Relaxed crystal structures

NaLaNiWO6 (P21/m), relaxed in r2SCAN+U:
{"group": "P2_1/m", "cell": {"a": 5.529, "b": 5.503, "c": 7.836, "beta": 90.25}, "sites": [["Na", "2e", 0.2347, 0.25, 0.5001], ["La", "2e", 0.2514, 0.25, -0.0014], ["Ni", "2e", 0.7475, 0.25, 0.7472], ["W", "2e", 0.7505, 0.25, 0.2707], ["O", "2e", 0.6662, 0.25, 0.4933], ["O", "2e", 0.8235, 0.25, 0.0069], ["O", "4f", 0.0147, 0.5058, 0.7192], ["O", "4f", 0.4913, 0.51, 0.7998]]}

Na2NiSiO4 (Pc), relaxed in r2SCAN+U:
{"group": "Pn", "cell": {"a": 6.829, "b": 5.658, "c": 5.202, "beta": 89.84}, "sites": [["Na", "2a", 0.62, 0.8282, 0.01], ["Na", "2a", 0.8792, 0.3472, 0.0091], ["Ni", "2a", 0.1365, 0.823, 0.0208], ["Si", "2a", 0.3758, 0.3145, 0.0291], ["O", "2a", 0.0721, 0.7877, 0.3867], ["O", "2a", 0.4051, 0.2864, 0.3393], ["O", "2a", 0.1786, 0.1657, 0.9478], ["O", "2a", 0.3469, 0.5945, 0.9556]]}

NaLaNiMoO6 (R3), relaxed in r2SCAN+U:
{"group": "R3", "cell": {"a": 5.517, "c": 13.411}, "sites": [["Na", "3a", 0, 0, 0.755], ["La", "3a", 0, 0, 0.2585], ["Ni", "3a", 0, 0, 0.0122], ["Mo", "3a", 0, 0, 0.5109], ["O", "9b", 0.5603, 0.984, 0.2629], ["O", "9b", 0.44, 0.0118, 0.767]]}

NaLaNiRuO6 (P21), relaxed in r2SCAN+U:
{"group": "P2_1", "cell": {"a": 5.493, "b": 5.476, "c": 7.729, "beta": 89.52}, "sites": [["Na", "2a", 0.7625, 0.995, 0.503], ["La", "2a", 0.7474, 0.0413, 0.0018], ["Ni", "2a", 0.256, 0.0204, 0.7433], ["Ru", "2a", 0.2458, 0.0189, 0.2676], ["O", "2a", 0.8162, 0.5134, 0.9947], ["O", "2a", 0.6697, 0.5335, 0.5079], ["O", "2a", 0.4906, 0.2943, 0.7956], ["O", "2a", 0.0246, 0.7318, 0.7195], ["O", "2a", 0.5318, 0.7835, 0.7954], ["O", "2a", 0.966, 0.248, 0.7209]]}

NaLaNiRuO6 (R3), relaxed in r2SCAN+U:
{"group": "R3", "cell": {"a": 5.498, "c": 13.231}, "sites": [["Na", "3a", 0, 0, 0.755], ["La", "3a", 0, 0, 0.2576], ["Ni", "3a", 0, 0, 0.0097], ["Ru", "3a", 0, 0, 0.5093], ["O", "9b", 0.5612, 0.9861, 0.261], ["O", "9b", 0.4348, 0.0101, 0.7639]]}

NaLaNiRuO6 (Pc), relaxed in r2SCAN+U:
{"group": "Pn", "cell": {"a": 5.444, "b": 5.501, "c": 7.727, "beta": 89.95}, "sites": [["Na", "2a", 0.005, 0.7127, 0.75], ["La", "2a", 0.9905, 0.7939, 0.2505], ["Ni", "2a", 0.4962, 0.748, -0.0012], ["Ru", "2a", 0.4974, 0.7413, 0.499], ["O", "2a", 0.075, 0.2365, 0.2396], ["O", "2a", 0.9247, 0.2688, 0.7564], ["O", "2a", 0.7164, 0.0522, 0.039], ["O", "2a", 0.2795, 0.4564, 0.9573], ["O", "2a", 0.8002, 0.5382, 0.0357], ["O", "2a", 0.1948, 0.9712, 0.9606]]}

NaYNiRuO6 (P21), relaxed in r2SCAN+U:
{"group": "P2_1", "cell": {"a": 5.303, "b": 5.473, "c": 7.604, "beta": 90.37}, "sites": [["Na", "2a", 0.7608, 0.98, 0.5025], ["Y", "2a", 0.7324, 0.0962, 0.0042], ["Ni", "2a", 0.2428, 0.0417, 0.7457], ["Ru", "2a", 0.2418, 0.03, 0.2647], ["O", "2a", 0.8536, 0.4999, 0.9967], ["O", "2a", 0.6621, 0.5532, 0.5075], ["O", "2a", 0.4611, 0.3277, 0.812], ["O", "2a", 0.059, 0.7118, 0.7122], ["O", "2a", 0.5639, 0.8088, 0.8118], ["O", "2a", 0.9226, 0.2294, 0.7188]]}

NaYNiRuO6 (Pc), relaxed in r2SCAN+U:
{"group": "Pn", "cell": {"a": 5.264, "b": 5.569, "c": 7.494, "beta": 90.14}, "sites": [["Na", "2a", 0.01, 0.7032, 0.75], ["Y", "2a", 0.9791, 0.8317, 0.249], ["Ni", "2a", 0.4931, 0.74, -0.0019], ["Ru", "2a", 0.497, 0.7321, 0.4973], ["O", "2a", 0.0854, 0.2237, 0.2399], ["O", "2a", 0.8846, 0.2881, 0.7551], ["O", "2a", 0.7106, 0.0573, 0.0396], ["O", "2a", 0.2966, 0.4385, 0.942], ["O", "2a", 0.8189, 0.5565, 0.0559], ["O", "2a", 0.1962, 0.9736, 0.948]]}

NaLaNiRuO6 (C2/c), relaxed in r2SCAN+U:
{"group": "C2/c", "cell": {"a": 7.639, "b": 7.805, "c": 7.794, "beta": 90.13}, "sites": [["Na", "4e", 0, 0.509, 0.25], ["La", "4e", 0, 0.0096, 0.25], ["Ni", "4c", 0.25, 0.25, 0], ["Ru", "4d", 0.25, 0.25, 0.5], ["O", "8f", 0.0104, 0.2769, 0.4465], ["O", "8f", 0.1988, 0.256, 0.7396], ["O", "8f", 0.2035, 0.0034, 0.4998]]}
